Relaxed structures: amorphous Hf36Al35Zr29 oxynitride with 38% N

A learned potential made each cell by melting and quenching, and DFT then relaxed it at 0 K.

A cell of the glass, with its volume free (Al14Hf15N24O39Zr12), relaxed in r2SCAN+rVV10:
104
Lattice="10.8008 0 0 0 10.8008 0 0 0 10.8008" pbc="T T T"
O 1.666 5.453 0.079
N 2.456 1.603 0.154
O 7.025 8.687 0.404
Zr 3.848 3.034 0.837
N 3.706 7.574 0.762
Zr 5.08 6.004 0.869
Al 2.948 10.772 0.979
O 0.428 7.662 1.15
Hf 8.337 10.292 1.1
Zr 8.432 4.662 1.163
N 1.105 10.407 1.176
Hf 0.522 1.833 1.333
O 10.324 3.912 1.33
O 8.409 6.732 1.494
Zr 5.365 9.127 1.513
O 6.467 4.765 1.728
Hf 2.134 6.654 1.75
O 9.514 1.04 1.923
N 3.626 5.042 2.109
N 6.658 10.681 2.216
O 5.698 7.329 2.437
O 4.976 2.487 2.545
O 2.062 2.659 2.543
Zr 9.908 7.261 2.707
N 3.886 10.363 2.66
Al 0.653 9.632 2.758
O 8.01 3.094 2.895
N 9.603 9.273 2.882
Al 2.479 4.262 3.294
N 1.033 5.525 3.319
N 1.732 8.141 3.425
Hf 5.38 0.734 3.531
Al 9.078 1.825 3.463
Hf 6.233 3.758 3.486
O 8.924 5.404 3.813
O 10.618 2.71 3.853
Al 10.455 4.475 4.024
O 1.272 10.737 4
Al 5.921 7.06 4.104
Hf 2.987 9.452 4.412
O 5.633 5.378 4.649
Hf 1.79 1.815 4.689
N 7.422 7.871 4.789
O 4.695 8.143 4.907
N 8.755 0.863 4.958
N 2.774 3.591 4.994
N 10.099 7.514 4.995
Hf 9.066 9.407 4.972
N 5.962 2.471 5.127
Hf 1.165 6.845 5.081
O 5.989 10.498 5.175
Al 8.547 6.477 5.261
O 3.388 0.577 5.38
O 0.014 5.032 5.723
Al 6.378 8.926 5.936
Zr 4.548 3.934 6.163
N 2.332 8.33 6.167
Al 10.132 0.968 6.257
Hf 7.08 1.133 6.371
N 0.833 1.996 6.499
N 10.439 9.976 6.48
Zr 3.96 7.173 6.735
N 2.889 5.448 6.813
O 7.749 9.761 6.764
Hf 1.226 4.001 6.944
O 8.057 5.965 6.895
Al 3.89 0.869 7.08
O 5.831 7.881 7.25
O 3.956 2.588 7.457
O 8.957 1.065 7.564
O 5.518 5.195 7.63
Zr 1.197 9.335 7.647
O 5.456 0.305 7.688
O 2.618 0.109 8.035
O 6.964 2.541 8.009
Al 6.717 6.601 8.112
Zr 9.66 6.203 8.214
O 10.451 8.077 8.173
O 9.914 3.874 8.265
O 0.833 5.682 8.389
Zr 9.07 9.71 8.439
O 3.746 7.355 8.746
O 8.024 7.744 8.782
O 1.831 3.505 8.894
O 0.152 10.569 9.128
Hf 1.494 1.488 9.155
Hf 8.798 2.205 9.198
Zr 2.818 5.527 9.156
Zr 6.015 3.846 9.332
Hf 5.831 0.455 9.696
O 1.756 8.669 9.674
O 6.544 6.029 9.923
N 7.926 0.348 9.962
Al 3.451 8.535 10.039
Hf 0.116 4.368 10.112
N 10.641 2.203 10.23
N 9.371 5.782 10.178
N 4.246 4.596 10.256
N 5.305 2.199 10.417
O 7.809 3.512 10.4
Al 8.236 7.415 10.573
O 9.457 8.941 10.598
N 4.332 10.053 10.606
Al 0.438 9.136 10.753

A cell of the glass, with its volume free (Al14Hf13N22O36Zr11), relaxed in r2SCAN+rVV10:
96
Lattice="10.6688 0 0 0 10.6688 0 0 0 10.6688" pbc="T T T"
Zr 0.538 2.242 0.125
Al 8.793 6.177 0.156
Hf 7.439 3.18 0.309
O 2.634 9.429 0.395
O 5.249 10.209 0.375
Al 1.234 5.094 0.494
Hf 9.481 9.434 0.452
N 4.728 7.061 0.731
O 5.47 3.854 0.797
O 7.487 7.1 0.939
O 9.208 2.541 0.951
O 10.566 0.413 1.062
Hf 2.832 7.555 1.062
O 10.089 5.579 1.274
Hf 3.569 0.299 1.388
Hf 6.13 8.609 1.443
N 1.012 3.402 1.723
Hf 6.026 5.734 1.728
O 7.84 9.803 1.673
O 7.753 4.514 1.877
O 6.783 1.975 2.108
N 1.827 6.044 2.068
N 10.571 8.587 2.124
Al 5.363 3.043 2.453
Hf 9.644 3.71 2.538
N 3.961 1.949 2.618
Hf 0.07 6.763 3.037
Zr 0.299 10.426 2.974
N 2.308 0.057 3.074
O 6.079 7.308 3.078
N 5.454 9.846 3.093
Zr 7.244 0.35 3.234
O 3.339 7.927 3.213
N 5.043 4.653 3.261
Hf 2.049 2.482 3.395
O 0.083 1.945 3.625
Zr 3.065 5.724 3.678
O 9.791 5.21 3.906
Hf 4.26 0.442 4.303
Al 4.993 8.151 4.273
N 9.078 10.594 4.338
O 8.506 3.113 4.431
Al 2.235 8.419 4.596
N 2.114 4.129 4.663
O 6.1 1.29 4.766
N 1.406 6.778 4.752
Al 5.626 5.133 4.911
O 9.03 7.637 4.895
O 4.496 6.494 5.095
O 0.788 9.422 5.114
O 7.284 5.596 5.219
Hf 9.625 1.647 5.344
Al 8.806 4.654 5.312
N 2.938 1.614 5.414
Al 9.636 9.164 5.432
N 3.629 9.382 5.415
O 6.207 8.394 5.691
Al 1.063 5.286 5.833
Al 7.575 7.255 5.824
O 5.224 3.737 5.953
Zr 2.059 0.067 6.436
Zr 3.286 3.421 6.356
N 10.181 4.543 6.54
N 0.315 0.998 6.709
Zr 6.441 2.044 6.679
O 8.298 1.309 6.846
O 9.04 9.115 7.13
O 2.31 5.135 7.193
Hf 4.893 9.097 7.2
O 7.574 3.817 7.381
N 5.597 0.42 7.498
O 7.594 6.745 7.583
O 3.851 7.623 8.001
O 3.552 2.637 8.133
O 3.056 10.193 8.105
Zr 9.706 0.224 8.192
Al 6.892 5.202 8.329
Hf 9.559 3.929 8.407
Al 8.106 8.288 8.523
O 5.173 4.979 8.739
O 6.343 8.744 8.667
Zr 3.333 5.963 8.789
O 9.796 2.068 9.1
N 0.481 9.738 9.305
Zr 6.355 0.074 9.397
Al 0.487 7.894 9.432
N 8.29 10.221 9.585
Al 2.192 10.374 9.623
O 6.199 2.138 9.695
O 0.337 4.181 9.807
N 8.083 4.807 9.751
N 9.399 7.605 9.779
Zr 4.088 2.98 9.962
N 1.744 6.774 10.043
O 2.9 4.457 10.407
N 2.616 1.376 10.509

A cell of the glass, with its volume free (Al14Hf15N24O39Zr12), relaxed in r2SCAN+rVV10:
104
Lattice="10.8109 0 0 0 10.8109 0 0 0 10.8109" pbc="T T T"
O 7.489 1.165 0.127
O 5.752 9.656 0.077
O 4.505 5.831 0.226
O 2.378 10.004 0.589
O 10.17 5.226 0.985
N 2.13 5.435 1.142
O 0.523 7.883 1.057
N 1.644 2.121 1.198
O 9.659 2.516 1.197
O 5.423 3.724 1.561
N 9.83 10.768 1.586
Al 2.55 0.473 1.705
O 7.818 5.152 1.673
O 6.767 7.868 1.699
Al 0.472 6.246 1.896
N 4.078 7.763 1.862
Zr 8.071 0.92 2.021
Zr 5.336 9.339 2.02
O 4.243 0.765 2.117
Al 0.143 1.372 2.106
Al 1.779 3.866 2.119
Hf 4.151 5.643 2.285
Al 4.485 2.495 2.385
Hf 0.034 9.262 2.55
Hf 9.502 4.051 2.603
O 1.376 0.099 3.023
O 9.804 7.324 2.988
O 7.896 2.666 3.106
Hf 7.67 6.757 3.051
N 3.247 3.616 3.154
N 6.807 10.51 3.219
N 0.546 4.857 3.25
Al 3.037 8.027 3.37
O 10.561 2.302 3.594
N 5.877 5.738 3.716
O 3.913 9.521 3.911
O 5.275 2.276 3.996
N 3.237 6.385 4.13
N 1.301 8.268 4.065
Hf 6.633 3.853 4.198
O 8.525 5.022 4.171
O 9.735 9.778 4.158
Hf 5.275 0.192 4.598
O 7.977 7.789 4.824
Zr 1.443 5.611 5.005
Hf 3.509 2.961 5.125
Al 4.695 6.044 5.155
Hf 10.121 7.949 5.211
Zr 8.056 10.334 5.16
Zr 2.042 9.885 5.338
O 3.512 0.89 5.488
O 6.896 1.231 5.608
Hf 0.15 2.295 5.58
N 1.704 3.724 5.924
N 6.156 9.641 5.894
N 4.528 4.402 6.031
Al 8.821 5.035 5.976
O 9.365 0.909 6.106
N 7.159 3.975 6.114
N 10.452 6.103 6.096
O 0.528 9.027 6.45
N 1.136 0.728 6.54
N 9.706 3.476 6.646
N 5.173 6.902 6.745
O 8.89 9.155 6.728
Zr 7.051 7.87 6.783
Hf 7.951 2.282 6.942
N 3.382 9.414 6.923
O 2.438 6.126 7.106
O 7.894 6.065 7.207
Al 2.812 0.787 7.269
Al 5.16 9.78 7.444
O 3.57 2.463 7.481
Al 3.007 4.322 7.457
Hf 6.025 4.986 7.515
Al 3.488 7.56 7.468
Zr 10.419 10.45 7.662
Zr 0.015 4.806 8.039
O 5.726 0.458 8.292
O 8.356 1.105 8.525
N 6.291 8.685 8.586
O 6.1 3.1 8.651
Al 4.674 1.799 8.791
O 4.167 4.948 8.766
N 1.723 4.058 8.955
O 0.947 9.452 9.006
N 3.087 0.555 9.065
O 0.182 1.397 9.308
N 9.279 4.012 9.335
O 0.535 6.492 9.333
N 3.438 7.859 9.401
O 9.213 9.756 9.375
Zr 7.243 10.349 9.505
O 6.594 5.666 9.627
Al 2.603 9.666 9.686
Hf 1.979 2.171 9.912
Hf 9.304 2.123 10.032
Hf 2.491 5.866 9.977
Zr 10.514 8.236 10.063
O 8.733 7.392 10.245
Zr 5.35 7.663 10.242
O 4.043 2.642 10.278
Hf 5.375 4.135 10.383
Zr 8.53 5.516 10.587

A cell of the glass, with its volume free (Al14Hf15N24O39Zr12), relaxed in r2SCAN+rVV10:
104
Lattice="10.7909 0 0 0 10.7909 0 0 0 10.7909" pbc="T T T"
Hf 9.45 10.607 0.184
O 4.527 8.353 0.333
O 5.566 10.728 0.301
Hf 1.375 5.403 0.356
O 6.971 7.52 0.507
Hf 9.421 3.75 0.832
Zr 9.075 6.925 0.811
N 2.027 7.288 0.828
Hf 3.954 3.43 0.921
N 4.524 5.412 0.876
O 5.867 2.368 1.261
N 10.38 5.466 1.283
O 7.793 5.18 1.393
Al 6.244 5.973 1.352
Al 3.735 7.017 1.523
N 7.921 10.262 1.481
Zr 1.24 1.411 1.677
N 1.964 3.738 1.675
Hf 6.186 9.292 1.653
Hf 1.101 8.967 1.874
N 10.573 10.708 1.974
N 9.862 8.071 2.307
O 2.388 10.645 2.318
O 10.05 2.899 2.538
O 5.549 7.26 2.513
Al 5.458 1.439 2.682
O 4.968 10.49 2.773
O 4.248 2.72 3.003
Hf 9.035 9.911 3.167
O 3.27 6.704 3.346
Hf 1.251 4.04 3.579
N 1.301 1.752 3.847
N 1.423 8.786 3.846
O 7.165 9.095 3.834
O 6.591 1.11 3.943
Al 9.991 7.187 3.888
Al 10.229 1.895 3.957
Al 4.858 6.853 4.115
Al 2.002 10.563 4.171
O 5.41 5.152 4.357
N 0.477 5.917 4.413
Al 4.367 3.629 4.507
N 8.419 6.272 4.509
Al 1.925 7.181 4.46
N 9.22 0.627 4.689
Hf 5.504 10.101 4.74
O 9.555 8.664 4.931
O 10.606 3.299 5.127
N 2.671 3.969 5.134
Al 7.029 5.092 5.059
O 8.019 3.675 5.156
O 3.55 10.389 5.229
N 5.462 8.004 5.434
O 5.396 2.75 5.594
Hf 7.629 7.877 5.596
Zr 7.42 1.733 5.686
Hf 9.677 5.002 5.705
N 1.189 0.093 5.924
O 2.82 7.053 6.017
Zr 1.343 2.209 6.175
Zr 10.066 10.275 6.327
N 6.116 0.185 6.425
O 7.194 5.868 6.697
Zr 2.688 5.184 6.837
Al 2.755 10.654 6.854
O 8.656 0.785 7.136
O 10.268 6.317 7.103
O 3.012 1.606 7.347
Zr 4.392 8.039 7.341
N 8.437 8.886 7.255
Zr 4.942 2.546 7.564
N 4.42 4.566 7.569
O 1.177 4.131 7.665
O 9.275 4.07 7.677
N 0.245 1.693 7.913
N 7.002 2.716 7.886
O 0.448 8.908 8.05
Zr 7.019 10.276 8.089
N 3.198 9.518 8.22
Zr 7.322 4.739 8.446
Zr 9.64 7.788 8.441
Al 10.541 5.12 8.509
N 5.91 8.592 8.541
Hf 9.137 2.1 8.642
O 3.458 6.79 8.789
O 5.136 0.845 8.899
O 0.721 6.459 9.338
Hf 1.302 2.526 9.439
Al 4.304 5.053 9.408
O 8.879 6.03 9.394
Hf 1.877 8.176 9.378
O 5.943 5.89 9.492
N 8.036 0.558 9.64
O 5.043 3.333 9.818
O 10.778 4.067 9.946
O 2.712 4.243 9.947
Al 5.748 7.583 9.982
Zr 3.803 10.529 10.128
Hf 6.44 1.791 10.218
O 8.029 3.301 10.157
O 9.704 8.628 10.362
O 1.892 9.756 10.622
O 2.822 1.572 10.731
N 10.559 1.73 10.689

A cell of the glass, with its volume free (Al15Hf14N23O38Zr11), relaxed in r2SCAN+rVV10:
101
Lattice="10.6918 0 0 0 10.6918 0 0 0 10.6918" pbc="T T T"
O 7.731 1.137 0.117
Hf 5.478 0.42 0.272
O 0.789 2.372 0.316
O 10.124 7.766 0.307
Zr 2.188 0.855 0.374
N 3.936 1.949 0.405
Zr 3.455 8.287 0.451
O 7.436 3.751 0.762
Hf 5.926 5.14 0.772
O 7.34 6.518 0.758
Al 0.423 6.342 0.946
O 5.372 9.151 0.995
O 2.131 6.827 1.298
N 10.235 10.542 1.358
O 2.422 9.734 1.5
Al 9.77 8.818 1.744
O 4.601 6.662 1.801
Hf 7.582 2.085 2.049
O 9.677 2.419 1.986
N 5.764 1.189 2.138
Hf 0.703 3.545 2.288
O 2.664 4.278 2.328
Hf 6.419 7.84 2.271
Zr 4.116 2.459 2.395
O 5.303 4.123 2.415
O 8.13 8.819 2.425
O 2.114 1.643 2.523
N 10.516 5.456 2.521
Al 3.097 5.975 2.602
Al 9.969 0.885 2.825
Al 1.456 9.536 2.988
N 0.188 8.313 3.065
O 7.619 3.52 3.504
N 8.352 0.844 3.66
N 6.999 6.179 3.744
Al 0.518 6.707 3.711
O 0.497 0.284 3.946
Al 5.997 4.561 4.007
Hf 8.805 5.135 3.966
N 5.83 8.868 3.99
O 2.272 6.646 4.083
Al 2.227 0.962 4.241
O 0.358 3.232 4.181
N 2.716 9.804 4.324
O 3.924 1.526 4.381
Zr 7.784 9.689 4.491
O 4.599 5.582 4.697
O 5.764 3.146 5.088
O 10.183 6.333 5.1
Hf 4.728 10.297 5.05
Zr 7.747 2.166 5.262
Zr 5.764 7.241 5.443
O 2.642 3.587 5.497
Zr 2.445 8.26 5.749
N 6.705 0.269 5.758
N 8.524 4.265 5.835
O 9.319 9.459 5.849
Al 4.236 2.631 5.916
Al 0.896 2.995 5.869
Al 3.432 5.063 5.924
Hf 0.038 0.112 6.005
O 1.737 1.333 5.958
O 7.507 7.9 6.045
N 9.732 1.778 6.259
N 4.253 8.766 6.344
O 2.573 6.338 6.808
Hf 9.705 5.607 6.9
N 4.39 1.156 7.073
N 1.325 9.429 7.151
N 0.243 4.037 7.331
N 4.462 4.137 7.264
Al 9.153 3.062 7.437
O 7.394 2.226 7.522
N 5.456 6.61 7.479
Al 6.167 0.751 7.556
Zr 8.335 8.828 7.667
Al 6.161 4.965 7.905
Zr 2.785 0.186 7.994
N 9.783 7.323 8.163
O 6.374 9.767 8.315
N 8.075 4.786 8.461
Zr 3.569 6.101 8.585
Al 5.811 8.058 8.62
N 2.214 1.904 8.842
O 9.465 10.089 8.793
Hf 0.539 8.618 8.936
Hf 4.055 2.884 8.972
O 7.439 7.684 9.136
O 9.483 2.555 9.198
O 5.787 1.609 9.252
Hf 0.822 3.667 9.354
O 2.22 7.636 9.441
O 2.716 4.506 9.502
Hf 7.375 2.973 9.579
N 5.593 4.382 9.637
Hf 8.8 6.294 9.84
O 4.718 7.354 9.818
O 1.022 10.409 9.762
O 3.701 10.202 9.865
Zr 9.835 0.751 10.298
N 10.572 5.187 10.326

A cell of the glass, with its volume free (Al13Hf14N23O37Zr12), relaxed in r2SCAN+rVV10:
99
Lattice="10.7602 0 0 0 10.7602 0 0 0 10.7602" pbc="T T T"
O 4.205 7.658 0.04
N 9.583 1.929 0.174
N 1.719 2.439 0.576
O 6.387 3.137 0.559
Al 9.722 3.724 0.624
N 3.154 4.92 0.577
N 1.161 7.709 0.644
O 1.805 10.344 0.614
Zr 6.261 1.131 0.792
O 10.031 10.003 0.933
N 6.073 5.675 1.015
O 0.341 4.829 1.057
Zr 0.285 1.104 1.391
O 8.864 7.222 1.5
O 4.37 1.358 1.556
Al 4.925 7.011 1.562
N 6.061 8.652 1.618
Zr 8.188 9.377 1.624
Al 6.828 4.229 1.893
O 8.633 4.179 2.047
Hf 1.972 4.01 2.134
Zr 10.742 6.727 2.077
N 7.156 0.499 2.439
Hf 2.298 9.167 2.356
O 10.684 2.665 2.746
N 3.815 7.556 2.99
Al 3.923 1.267 3.237
O 2.541 2.404 3.349
N 0.987 10.703 3.297
N 1.122 7.951 3.435
Al 9.853 4.059 3.538
O 6.181 4.252 3.496
N 0.662 5.27 3.526
Hf 5.327 8.895 3.525
N 8.869 9.447 3.555
N 3.702 10.239 3.601
O 3.358 4.838 3.661
O 6.664 7.079 4.062
Zr 7.856 0.496 4.298
Zr 2.331 6.463 4.354
Zr 0.934 1.695 4.505
O 4.9 1.974 4.493
Al 6.991 5.408 4.543
O 8.669 4.948 4.613
Hf 10.685 9.317 4.559
O 9.837 7.244 4.839
Hf 4.608 3.825 4.86
Hf 8 8.186 5.117
N 6.599 9.804 5.09
O 9.908 0.808 5.153
O 10.514 3.408 5.254
Al 2.88 10.24 5.287
O 7.649 2.132 5.474
O 5.974 5.009 5.938
Hf 10.26 5.612 5.879
N 2.168 1.04 5.997
O 1.532 9.219 5.982
O 1.473 5.718 6.14
O 4.081 9.387 6.236
O 9.51 9.23 6.324
Hf 9.238 2.344 6.547
O 3.741 6.664 6.456
O 3.471 3.813 6.592
N 7.307 7.529 6.908
Zr 6.004 9.976 7.05
O 5.251 1.01 7.279
O 9.41 4.297 7.423
Al 2.742 5.289 7.398
Al 3.497 8.19 7.381
Zr 3.524 1.844 7.479
Hf 5.802 6.295 7.54
Hf 0.938 10.474 7.608
O 10.113 6.674 7.748
O 10.366 1.225 7.813
Zr 8.899 8.381 8.114
O 7.716 10.232 8.093
O 5.097 8.348 8.291
O 8.094 2.284 8.408
O 2.265 8.004 8.58
N 2.466 0.431 8.66
Al 8.088 4.003 8.74
Al 10.461 5.237 8.743
O 4.057 5.686 8.743
N 1.5 4.944 8.882
N 6.63 5.056 8.963
N 10.403 9.668 9.078
Hf 9.014 0.661 9.391
N 3.796 2.827 9.451
N 7.59 7.939 9.797
N 9.185 4.825 9.999
Al 2.242 3.739 10.096
Zr 2.48 6.701 10.132
Hf 4.99 4.437 10.198
Hf 5.807 8.915 10.249
O 4.983 10.744 10.232
Zr 3.158 1.035 10.488
Al 0.497 9.25 10.633
O 7.507 10.517 10.638
Hf 7.789 6.242 10.74
